Relaxed structures from a DFT study of Al on Ru's site at the top of the slip by 1/3[-12-10] on (10-10) in Ru (P63/mmc)

They can include metastable forms and reference structures, such as a clean host or a free molecule. Learned potentials proposed many of the starting structures, and made any amorphous part.

A guest at one site (AlRu143), relaxed in r2SCAN with the slip held:
144
Lattice="5.4086 -8.5252 0 5.4086 8.5252 0 0.2704 0 21.2724" pbc="T T T"
Ru 5.408 -5.328 0.716
Ru 2.704 -1.066 0.713
Ru 5.409 -1.065 0.716
Ru 8.113 -1.064 0.717
Ru 2.704 3.197 0.713
Ru 5.409 3.197 0.716
Ru 8.113 3.195 0.717
Ru 5.408 7.46 0.716
Ru 4.056 -3.197 1.494
Ru 6.761 -3.196 1.494
Ru 1.349 1.066 1.492
Ru 4.059 1.066 1.493
Ru 6.761 1.066 1.498
Ru 9.465 1.066 1.5
Ru 4.056 5.329 1.494
Ru 6.761 5.328 1.494
Ru 4.058 -5.328 3.05
Ru 6.761 -5.327 3.047
Ru 1.352 -1.067 3.047
Ru 4.056 -1.067 3.048
Ru 9.466 -1.066 3.05
Ru 4.056 3.198 3.048
Ru 6.759 -1.065 3.05
Ru 6.759 3.196 3.05
Ru 5.414 -7.46 3.847
Ru 2.705 -3.195 3.832
Ru 5.409 -3.197 3.833
Ru 8.113 -3.199 3.832
Ru 2.703 1.066 3.831
Ru 5.405 1.066 3.846
Ru 8.112 1.066 3.838
Ru 5.409 5.329 3.833
Ru 5.41 -5.331 5.405
Ru 2.704 -1.06 5.399
Ru 5.408 -1.063 5.406
Ru 8.113 -1.077 5.409
Ru 2.704 3.191 5.399
Ru 5.408 3.195 5.406
Ru 8.113 3.208 5.409
Ru 5.41 7.462 5.405
Ru 4.061 -3.204 6.194
Ru 6.759 -3.19 6.192
Ru 1.356 1.066 6.182
Ru 4.052 1.066 6.166
Ru 6.756 1.066 6.214
Ru 9.463 1.066 6.203
Ru 4.061 5.336 6.194
Ru 6.759 5.321 6.192
Ru 4.061 -5.325 7.677
Ru 6.782 -5.293 7.665
Ru 1.373 -1.101 7.665
Ru 4.034 -1.098 7.669
Ru 6.757 -1.072 7.676
Ru 9.47 -1.069 7.677
Ru 4.034 3.23 7.669
Ru 6.757 3.204 7.676
Ru 5.385 -7.46 8.583
Ru 2.706 -3.212 8.572
Ru 5.414 -3.192 8.582
Ru 8.114 -3.182 8.572
Al 2.707 1.066 8.572
Ru 5.413 1.066 8.593
Ru 8.114 1.066 8.559
Ru 5.414 5.323 8.582
Ru 4.325 -5.343 10.234
Ru 7.016 -5.303 10.21
Ru 1.607 -1.091 10.21
Ru 4.345 -1.086 10.23
Ru 7.031 -1.064 10.235
Ru 9.733 -1.051 10.234
Ru 4.345 3.217 10.23
Ru 7.031 3.195 10.235
Ru 5.686 -7.46 11.129
Ru 2.974 -3.201 11.126
Ru 5.675 -3.204 11.126
Ru 8.382 -3.192 11.126
Ru 2.98 1.066 11.101
Ru 5.684 1.066 11.131
Ru 8.376 1.066 11.126
Ru 5.675 5.335 11.126
Ru 5.676 -5.33 12.605
Ru 2.975 -1.073 12.58
Ru 5.683 -1.067 12.602
Ru 8.382 -1.065 12.596
Ru 2.975 3.205 12.58
Ru 5.683 3.198 12.602
Ru 8.382 3.196 12.596
Ru 5.676 7.461 12.605
Ru 4.324 -3.197 13.395
Ru 7.033 -3.199 13.394
Ru 1.625 1.066 13.382
Ru 4.325 1.066 13.382
Ru 7.032 1.066 13.395
Ru 9.735 1.066 13.388
Ru 4.324 5.328 13.395
Ru 7.033 5.33 13.394
Ru 4.327 -5.33 14.963
Ru 7.034 -5.329 14.962
Ru 1.625 -1.065 14.962
Ru 4.324 -1.065 14.962
Ru 7.032 -1.065 14.966
Ru 9.735 -1.064 14.963
Ru 4.324 3.196 14.962
Ru 7.032 3.196 14.966
Ru 5.682 -7.46 15.743
Ru 2.975 -3.197 15.747
Ru 5.679 -3.197 15.745
Ru 8.383 -3.197 15.747
Ru 2.974 1.066 15.745
Ru 5.676 1.066 15.742
Ru 8.383 1.066 15.749
Ru 5.679 5.328 15.745
Ru 5.678 -5.328 17.299
Ru 2.975 -1.066 17.299
Ru 5.679 -1.066 17.298
Ru 8.383 -1.066 17.302
Ru 2.975 3.197 17.299
Ru 5.679 3.197 17.298
Ru 8.383 3.197 17.302
Ru 5.678 7.459 17.299
Ru 4.327 -3.197 18.082
Ru 7.031 -3.197 18.082
Ru 1.622 1.066 18.08
Ru 4.328 1.066 18.081
Ru 7.031 1.066 18.082
Ru 9.736 1.066 18.083
Ru 4.327 5.328 18.082
Ru 7.031 5.328 18.082
Ru 4.328 -5.328 19.646
Ru 7.032 -5.328 19.646
Ru 1.623 -1.065 19.646
Ru 4.326 -1.066 19.645
Ru 7.03 -1.065 19.646
Ru 9.736 -1.065 19.646
Ru 4.326 3.197 19.645
Ru 7.03 3.197 19.646
Ru 5.681 -7.46 20.422
Ru 2.975 -3.197 20.421
Ru 5.679 -3.197 20.421
Ru 8.384 -3.197 20.421
Ru 2.975 1.066 20.421
Ru 5.677 1.066 20.422
Ru 8.383 1.066 20.42
Ru 5.679 5.328 20.421

A guest at one site (AlRu143), relaxed in r2SCAN with the slip held:
144
Lattice="5.4086 -8.5252 0 5.4086 8.5252 0 0.2704 0 21.2724" pbc="T T T"
Ru 5.408 -5.328 0.712
Ru 2.704 -1.067 0.715
Ru 5.408 -1.065 0.715
Ru 8.113 -1.065 0.715
Ru 2.706 3.197 0.713
Ru 5.409 3.197 0.717
Ru 8.112 3.197 0.718
Ru 5.408 7.459 0.715
Ru 4.055 -3.199 1.497
Ru 6.761 -3.198 1.497
Ru 1.352 1.066 1.497
Ru 4.058 1.067 1.496
Ru 6.76 1.067 1.498
Ru 9.464 1.067 1.497
Ru 4.058 5.327 1.496
Ru 6.76 5.327 1.498
Ru 6.76 3.197 3.048
Ru 4.068 -5.328 3.063
Ru 6.76 -5.328 3.06
Ru 1.353 -1.066 3.05
Ru 4.056 -1.066 3.051
Ru 6.762 -1.065 3.05
Ru 9.465 -1.066 3.051
Ru 4.044 3.197 3.063
Ru 5.41 -7.463 3.833
Ru 2.706 -3.199 3.832
Ru 5.41 -3.194 3.833
Ru 8.111 -3.193 3.835
Ru 2.703 1.061 3.835
Ru 5.407 1.068 3.832
Ru 8.114 1.068 3.832
Ru 5.407 5.326 3.832
Ru 5.386 -5.328 5.389
Ru 2.71 -1.077 5.404
Ru 5.404 -1.059 5.4
Ru 8.119 -1.055 5.404
Ru 2.729 3.197 5.381
Ru 5.407 3.197 5.414
Ru 8.11 3.197 5.407
Ru 5.404 7.453 5.4
Ru 4.059 -3.199 6.202
Ru 6.762 -3.174 6.203
Ru 1.354 1.043 6.203
Ru 4.054 1.066 6.199
Ru 6.759 1.061 6.201
Ru 9.468 1.068 6.202
Ru 4.054 5.328 6.199
Ru 6.759 5.333 6.201
Ru 4.049 -5.328 7.681
Al 6.748 -5.328 7.697
Ru 1.352 -1.055 7.679
Ru 4.072 -1.067 7.67
Ru 6.76 -1.076 7.679
Ru 9.48 -1.064 7.67
Ru 4.043 3.197 7.683
Ru 6.764 3.197 7.671
Ru 5.393 -7.485 8.583
Ru 2.7 -3.179 8.561
Ru 5.393 -3.171 8.583
Ru 8.138 -3.132 8.565
Ru 2.729 1.001 8.565
Ru 8.109 1.047 8.561
Ru 5.403 1.069 8.567
Ru 5.403 5.324 8.567
Ru 4.334 -5.328 10.228
Ru 7.029 -5.328 10.228
Ru 1.617 -1.074 10.231
Ru 4.324 -1.071 10.228
Ru 7.025 -1.058 10.231
Ru 9.732 -1.06 10.228
Ru 4.336 3.197 10.234
Ru 7.035 3.197 10.227
Ru 5.678 -7.455 11.125
Ru 2.976 -3.2 11.121
Ru 5.678 -3.201 11.125
Ru 8.384 -3.202 11.115
Ru 2.976 1.071 11.115
Ru 5.678 1.071 11.123
Ru 8.385 1.069 11.121
Ru 5.678 5.323 11.123
Ru 5.678 -5.328 12.598
Ru 2.973 -1.065 12.59
Ru 5.68 -1.066 12.593
Ru 8.382 -1.066 12.59
Ru 2.974 3.197 12.579
Ru 5.682 3.197 12.599
Ru 8.384 3.197 12.593
Ru 5.68 7.46 12.593
Ru 4.326 -3.195 13.39
Ru 7.033 -3.197 13.392
Ru 1.624 1.065 13.392
Ru 4.325 1.065 13.388
Ru 7.032 1.064 13.391
Ru 9.734 1.064 13.39
Ru 4.325 5.329 13.388
Ru 7.032 5.329 13.391
Ru 4.329 -5.328 14.963
Ru 7.031 -5.328 14.964
Ru 1.623 -1.066 14.962
Ru 4.327 -1.065 14.961
Ru 7.031 -1.065 14.962
Ru 9.735 -1.067 14.961
Ru 4.324 3.197 14.96
Ru 7.033 3.197 14.962
Ru 5.68 -7.46 15.745
Ru 2.976 -3.197 15.746
Ru 5.68 -3.196 15.745
Ru 8.383 -3.197 15.745
Ru 2.974 1.066 15.745
Ru 5.678 1.067 15.745
Ru 8.384 1.065 15.746
Ru 5.678 5.327 15.745
Ru 5.679 -5.328 17.298
Ru 2.974 -1.066 17.299
Ru 5.68 -1.065 17.3
Ru 8.383 -1.065 17.299
Ru 2.975 3.197 17.298
Ru 5.679 3.197 17.301
Ru 8.383 3.197 17.301
Ru 5.68 7.459 17.3
Ru 4.326 -3.197 18.081
Ru 7.031 -3.196 18.08
Ru 1.623 1.065 18.08
Ru 4.327 1.066 18.081
Ru 7.031 1.066 18.078
Ru 9.735 1.066 18.081
Ru 4.327 5.328 18.081
Ru 7.031 5.328 18.078
Ru 4.331 -5.328 19.649
Ru 7.031 -5.328 19.647
Ru 1.623 -1.067 19.644
Ru 4.327 -1.066 19.647
Ru 7.031 -1.065 19.644
Ru 9.736 -1.066 19.647
Ru 4.323 3.197 19.649
Ru 7.031 3.197 19.643
Ru 5.68 -7.461 20.42
Ru 2.976 -3.198 20.423
Ru 5.68 -3.196 20.42
Ru 8.382 -3.196 20.421
Ru 2.973 1.065 20.421
Ru 5.678 1.066 20.423
Ru 8.385 1.067 20.423
Ru 5.678 5.327 20.423

A guest at one site (AlRu143), relaxed in r2SCAN with the slip held:
144
Lattice="5.4086 -8.5252 0 5.4086 8.5252 0 0.2704 0 21.2724" pbc="T T T"
Ru 5.409 -5.327 0.715
Ru 2.704 -1.067 0.715
Ru 5.408 -1.065 0.714
Ru 8.114 -1.065 0.715
Ru 2.704 3.198 0.715
Ru 5.408 3.196 0.714
Ru 8.114 3.196 0.715
Ru 5.409 7.459 0.715
Ru 4.057 -3.197 1.493
Ru 6.761 -3.2 1.498
Ru 1.352 1.066 1.497
Ru 4.053 1.066 1.509
Ru 6.761 1.066 1.498
Ru 9.469 1.066 1.509
Ru 4.057 5.328 1.493
Ru 6.761 5.331 1.498
Ru 4.056 -5.327 3.045
Ru 6.76 -5.332 3.05
Ru 1.352 -1.062 3.05
Ru 4.057 -1.067 3.046
Ru 9.465 -1.066 3.045
Ru 4.057 3.198 3.046
Ru 6.76 -1.069 3.052
Ru 6.76 3.2 3.052
Ru 5.405 -7.46 3.815
Ru 2.706 -3.202 3.827
Ru 5.407 -3.191 3.828
Ru 8.115 -3.192 3.827
Ru 2.709 1.066 3.815
Ru 5.403 1.066 3.84
Ru 8.119 1.066 3.839
Ru 5.407 5.322 3.828
Ru 5.403 -5.305 5.406
Ru 2.711 -1.091 5.408
Ru 5.408 -1.073 5.408
Ru 8.113 -1.073 5.406
Ru 2.711 3.222 5.408
Ru 5.408 3.204 5.408
Ru 8.113 3.204 5.406
Ru 5.403 7.436 5.406
Ru 4.054 -3.198 6.203
Ru 6.759 -3.211 6.194
Al 1.357 1.066 6.164
Ru 4.084 1.066 6.217
Ru 6.762 1.066 6.202
Ru 9.438 1.066 6.217
Ru 4.054 5.329 6.203
Ru 6.759 5.342 6.194
Ru 4.061 -5.325 7.674
Ru 6.76 -5.302 7.678
Ru 1.352 -1.092 7.678
Ru 4.05 -1.073 7.674
Ru 6.763 -1.072 7.674
Ru 9.469 -1.069 7.674
Ru 4.05 3.204 7.674
Ru 6.763 3.204 7.674
Ru 5.451 -7.46 8.57
Ru 2.699 -3.213 8.57
Ru 5.4 -3.173 8.564
Ru 8.108 -3.181 8.57
Ru 2.68 1.066 8.57
Ru 5.421 1.066 8.57
Ru 8.109 1.066 8.572
Ru 5.4 5.304 8.564
Ru 7.033 -5.381 10.233
Ru 4.32 -5.302 10.231
Ru 4.332 -1.081 10.236
Ru 7.031 -1.052 10.231
Ru 9.728 -1.091 10.231
Ru 1.624 -1.013 10.233
Ru 4.332 3.213 10.236
Ru 7.031 3.183 10.231
Ru 5.651 -7.46 11.128
Ru 2.965 -3.196 11.122
Ru 5.691 -3.201 11.119
Ru 8.374 -3.198 11.122
Ru 2.999 1.066 11.111
Ru 5.671 1.066 11.125
Ru 8.39 1.066 11.122
Ru 5.691 5.332 11.119
Ru 5.676 -5.328 12.593
Ru 2.978 -1.066 12.592
Ru 5.678 -1.067 12.597
Ru 8.384 -1.067 12.599
Ru 2.978 3.197 12.592
Ru 5.678 3.198 12.597
Ru 8.384 3.198 12.599
Ru 5.676 7.459 12.593
Ru 4.328 -3.198 13.389
Ru 7.032 -3.198 13.392
Ru 1.621 1.066 13.376
Ru 4.329 1.066 13.399
Ru 7.03 1.066 13.388
Ru 9.731 1.066 13.401
Ru 4.328 5.329 13.389
Ru 7.032 5.329 13.392
Ru 4.327 -5.327 14.964
Ru 7.031 -5.329 14.961
Ru 1.623 -1.065 14.961
Ru 4.327 -1.066 14.963
Ru 7.031 -1.067 14.965
Ru 9.735 -1.066 14.964
Ru 4.327 3.198 14.963
Ru 7.031 3.198 14.965
Ru 5.679 -7.46 15.744
Ru 2.975 -3.196 15.746
Ru 5.679 -3.197 15.747
Ru 8.383 -3.198 15.746
Ru 2.974 1.066 15.745
Ru 5.678 1.066 15.747
Ru 8.383 1.066 15.747
Ru 5.679 5.328 15.747
Ru 5.679 -5.329 17.299
Ru 2.975 -1.066 17.299
Ru 5.679 -1.066 17.301
Ru 8.384 -1.066 17.3
Ru 2.975 3.197 17.299
Ru 5.679 3.197 17.301
Ru 8.384 3.197 17.3
Ru 5.679 7.46 17.299
Ru 4.327 -3.197 18.081
Ru 7.031 -3.198 18.079
Ru 1.622 1.066 18.08
Ru 4.326 1.066 18.081
Ru 7.031 1.066 18.08
Ru 9.737 1.066 18.081
Ru 4.327 5.328 18.081
Ru 7.031 5.329 18.079
Ru 4.327 -5.329 19.647
Ru 7.031 -5.328 19.645
Ru 1.623 -1.066 19.645
Ru 4.327 -1.065 19.647
Ru 7.031 -1.066 19.647
Ru 9.736 -1.065 19.647
Ru 4.327 3.196 19.647
Ru 7.031 3.197 19.647
Ru 5.679 -7.46 20.419
Ru 2.975 -3.197 20.42
Ru 5.679 -3.197 20.42
Ru 8.384 -3.196 20.42
Ru 2.974 1.066 20.42
Ru 5.68 1.066 20.422
Ru 8.383 1.066 20.423
Ru 5.679 5.328 20.42

A guest at one site (AlRu143), relaxed in r2SCAN with the slip held:
144
Lattice="5.4086 -8.5252 0 5.4086 8.5252 0 0.2704 0 21.2724" pbc="T T T"
Ru 5.386 -5.328 0.706
Ru 2.704 -1.052 0.717
Ru 5.409 -1.066 0.709
Ru 8.113 -1.079 0.717
Al 2.704 3.197 0.712
Ru 5.431 3.197 0.705
Ru 8.113 3.197 0.719
Ru 5.409 7.46 0.709
Ru 4.055 -3.193 1.497
Ru 6.76 -3.17 1.499
Ru 1.352 1.039 1.499
Ru 4.057 1.039 1.499
Ru 6.762 1.062 1.497
Ru 9.463 1.062 1.497
Ru 6.762 5.332 1.497
Ru 4.057 5.355 1.499
Ru 4.057 -5.328 3.05
Ru 6.762 -5.328 3.067
Ru 1.353 -1.074 3.055
Ru 4.056 -1.074 3.055
Ru 6.761 -1.057 3.055
Ru 9.464 -1.057 3.055
Ru 4.055 3.197 3.066
Ru 6.761 3.197 3.05
Ru 5.408 -7.461 3.837
Ru 2.704 -3.191 3.833
Ru 5.408 -3.196 3.837
Ru 8.113 -3.2 3.83
Ru 2.704 1.069 3.83
Ru 5.409 1.065 3.837
Ru 8.113 1.059 3.833
Ru 5.409 5.329 3.837
Ru 5.414 -5.328 5.393
Ru 2.704 -1.062 5.404
Ru 5.408 -1.066 5.409
Ru 8.113 -1.069 5.404
Ru 2.704 3.197 5.406
Ru 5.403 3.197 5.394
Ru 8.113 3.197 5.403
Ru 5.408 7.46 5.409
Ru 4.058 -3.196 6.204
Ru 6.759 -3.197 6.203
Ru 1.351 1.066 6.203
Ru 4.058 1.066 6.203
Ru 6.76 1.065 6.204
Ru 9.466 1.065 6.204
Ru 4.058 5.328 6.203
Ru 6.76 5.329 6.204
Ru 4.056 -5.328 7.672
Ru 6.761 -5.328 7.676
Ru 1.353 -1.065 7.677
Ru 4.055 -1.065 7.677
Ru 6.761 -1.066 7.677
Ru 9.464 -1.066 7.677
Ru 4.056 3.197 7.676
Ru 6.762 3.197 7.672
Ru 5.408 -7.458 8.563
Ru 2.705 -3.198 8.563
Ru 5.408 -3.199 8.563
Ru 8.112 -3.197 8.566
Ru 2.704 1.066 8.566
Ru 5.409 1.069 8.564
Ru 8.113 1.067 8.563
Ru 5.409 5.325 8.564
Ru 4.328 -5.328 10.232
Ru 7.029 -5.328 10.232
Ru 1.622 -1.065 10.234
Ru 4.328 -1.066 10.233
Ru 7.031 -1.067 10.234
Ru 9.736 -1.066 10.233
Ru 4.329 3.197 10.231
Ru 7.029 3.197 10.232
Ru 5.678 -7.46 11.121
Ru 2.975 -3.197 11.119
Ru 5.678 -3.197 11.121
Ru 8.384 -3.198 11.12
Ru 2.975 1.067 11.12
Ru 5.68 1.066 11.121
Ru 8.383 1.066 11.119
Ru 5.68 5.328 11.121
Ru 5.68 -5.328 12.595
Ru 2.975 -1.065 12.593
Ru 5.679 -1.066 12.595
Ru 8.384 -1.066 12.593
Ru 2.975 3.197 12.594
Ru 5.678 3.197 12.597
Ru 8.383 3.197 12.593
Ru 5.679 7.46 12.595
Ru 4.327 -3.197 13.39
Ru 7.032 -3.196 13.388
Ru 1.623 1.065 13.388
Ru 4.326 1.065 13.389
Ru 7.031 1.065 13.39
Ru 9.736 1.066 13.39
Ru 4.326 5.329 13.389
Ru 7.031 5.329 13.39
Ru 4.326 -5.328 14.964
Ru 7.032 -5.328 14.961
Ru 1.623 -1.067 14.962
Ru 4.327 -1.067 14.962
Ru 7.031 -1.064 14.962
Ru 9.735 -1.064 14.962
Ru 4.325 3.197 14.961
Ru 7.032 3.197 14.963
Ru 5.678 -7.457 15.746
Ru 2.975 -3.198 15.745
Ru 5.678 -3.199 15.746
Ru 8.383 -3.197 15.745
Ru 2.975 1.066 15.745
Ru 5.68 1.068 15.746
Ru 8.383 1.067 15.745
Ru 5.68 5.326 15.746
Ru 5.687 -5.328 17.313
Ru 2.975 -1.066 17.296
Ru 5.679 -1.066 17.297
Ru 8.383 -1.065 17.296
Ru 2.975 3.197 17.302
Ru 5.671 3.197 17.313
Ru 8.383 3.197 17.292
Ru 5.679 7.459 17.297
Ru 4.328 -3.198 18.079
Ru 7.032 -3.194 18.079
Ru 1.623 1.063 18.079
Ru 4.326 1.063 18.079
Ru 7.03 1.067 18.079
Ru 9.737 1.067 18.079
Ru 4.326 5.331 18.079
Ru 7.03 5.327 18.079
Ru 4.329 -5.328 19.647
Ru 7.012 -5.328 19.636
Ru 1.617 -1.076 19.644
Ru 4.332 -1.075 19.644
Ru 7.026 -1.056 19.644
Ru 9.741 -1.056 19.644
Ru 4.346 3.197 19.635
Ru 7.029 3.197 19.647
Ru 5.68 -7.465 20.424
Ru 2.975 -3.193 20.422
Ru 5.68 -3.192 20.424
Ru 8.383 -3.169 20.423
Ru 2.975 1.037 20.423
Ru 5.678 1.061 20.424
Ru 8.383 1.062 20.422
Ru 5.678 5.333 20.424

A guest at one site (AlRu143), relaxed in r2SCAN with the slip held:
144
Lattice="5.4086 -8.5252 0 5.4086 8.5252 0 0.2704 0 21.2724" pbc="T T T"
Ru 5.406 -5.328 0.736
Ru 2.705 -1.072 0.72
Ru 5.408 -1.06 0.72
Ru 8.114 -1.059 0.72
Ru 2.706 3.197 0.735
Ru 5.407 3.197 0.714
Ru 8.115 3.197 0.714
Ru 5.408 7.454 0.72
Ru 4.056 -3.196 1.5
Ru 6.761 -3.2 1.493
Ru 1.352 1.069 1.493
Ru 4.057 1.064 1.5
Ru 6.76 1.06 1.497
Ru 9.465 1.065 1.5
Ru 4.057 5.329 1.5
Ru 6.76 5.334 1.497
Ru 4.062 -5.328 3.037
Ru 1.352 -1.061 3.049
Ru 6.761 -1.07 3.049
Ru 4.05 3.197 3.037
Ru 6.761 -5.328 3.051
Ru 4.057 -1.066 3.053
Ru 9.465 -1.065 3.053
Ru 6.761 3.197 3.052
Ru 5.408 -7.46 3.835
Ru 2.705 -3.198 3.834
Ru 5.408 -3.196 3.835
Ru 8.113 -3.196 3.835
Ru 2.705 1.065 3.835
Ru 5.408 1.066 3.833
Ru 8.114 1.066 3.834
Ru 5.408 5.328 3.833
Ru 5.407 -5.328 5.41
Ru 2.705 -1.066 5.408
Ru 5.408 -1.066 5.408
Ru 8.113 -1.066 5.408
Ru 2.706 3.197 5.409
Ru 5.41 3.197 5.405
Ru 8.111 3.197 5.406
Ru 5.408 7.459 5.408
Ru 4.057 -3.197 6.202
Ru 6.761 -3.197 6.202
Ru 1.352 1.065 6.202
Ru 4.056 1.066 6.202
Ru 6.761 1.065 6.199
Ru 9.465 1.065 6.202
Ru 4.056 5.328 6.202
Ru 6.761 5.328 6.199
Ru 4.056 -5.328 7.676
Ru 6.761 -5.328 7.675
Ru 1.352 -1.064 7.677
Ru 4.057 -1.065 7.677
Ru 6.761 -1.067 7.677
Ru 9.465 -1.066 7.677
Ru 4.057 3.197 7.675
Ru 6.76 3.197 7.676
Ru 5.409 -7.459 8.564
Ru 2.705 -3.198 8.564
Ru 5.409 -3.197 8.564
Ru 8.112 -3.198 8.565
Ru 2.703 1.067 8.565
Ru 5.408 1.066 8.565
Ru 8.113 1.066 8.564
Ru 5.408 5.327 8.565
Ru 4.328 -5.328 10.233
Ru 7.032 -5.328 10.233
Ru 1.622 -1.066 10.23
Ru 4.327 -1.066 10.232
Ru 7.03 -1.065 10.23
Ru 9.735 -1.065 10.232
Ru 4.326 3.197 10.233
Ru 7.032 3.197 10.23
Ru 5.679 -7.46 11.12
Ru 2.975 -3.198 11.12
Ru 5.679 -3.196 11.12
Ru 8.383 -3.196 11.12
Ru 2.975 1.065 11.12
Ru 5.679 1.066 11.121
Ru 8.383 1.066 11.12
Ru 5.679 5.328 11.121
Ru 5.681 -5.328 12.592
Ru 2.975 -1.066 12.594
Ru 5.679 -1.065 12.594
Ru 8.383 -1.065 12.594
Ru 2.973 3.197 12.591
Ru 5.682 3.197 12.596
Ru 8.38 3.197 12.597
Ru 5.679 7.459 12.594
Ru 4.326 -3.199 13.39
Ru 7.031 -3.197 13.39
Ru 1.622 1.065 13.39
Ru 4.328 1.068 13.39
Ru 7.031 1.066 13.39
Ru 9.734 1.068 13.39
Ru 4.328 5.326 13.39
Ru 7.031 5.328 13.39
Ru 4.337 -5.328 14.975
Ru 7.031 -5.328 14.966
Ru 1.623 -1.067 14.96
Ru 4.327 -1.065 14.959
Ru 7.031 -1.064 14.96
Ru 9.735 -1.066 14.959
Ru 4.318 3.197 14.975
Ru 7.031 3.197 14.954
Ru 5.679 -7.463 15.745
Ru 2.976 -3.198 15.744
Ru 5.679 -3.193 15.745
Ru 8.383 -3.193 15.745
Ru 2.974 1.062 15.745
Ru 5.678 1.067 15.744
Ru 8.384 1.067 15.744
Ru 5.678 5.327 15.744
Ru 5.661 -5.328 17.288
Ru 2.981 -1.076 17.296
Ru 5.673 -1.055 17.296
Ru 8.39 -1.055 17.296
Ru 2.993 3.197 17.288
Ru 5.676 3.197 17.3
Ru 8.386 3.197 17.3
Ru 5.673 7.449 17.296
Ru 4.328 -3.192 18.083
Ru 7.031 -3.167 18.079
Ru 1.623 1.036 18.079
Ru 4.326 1.06 18.083
Ru 7.031 1.062 18.082
Ru 9.736 1.06 18.083
Ru 4.326 5.333 18.083
Ru 7.031 5.332 18.082
Ru 4.303 -5.328 19.636
Al 7.031 -5.328 19.637
Ru 1.623 -1.051 19.647
Ru 4.327 -1.066 19.639
Ru 7.031 -1.08 19.647
Ru 9.735 -1.066 19.639
Ru 4.35 3.197 19.636
Ru 7.031 3.197 19.65
Ru 5.678 -7.483 20.424
Ru 2.972 -3.192 20.421
Ru 5.678 -3.173 20.424
Ru 8.384 -3.173 20.424
Ru 2.975 1.042 20.424
Ru 5.681 1.061 20.421
Ru 8.381 1.06 20.421
Ru 5.681 5.333 20.421
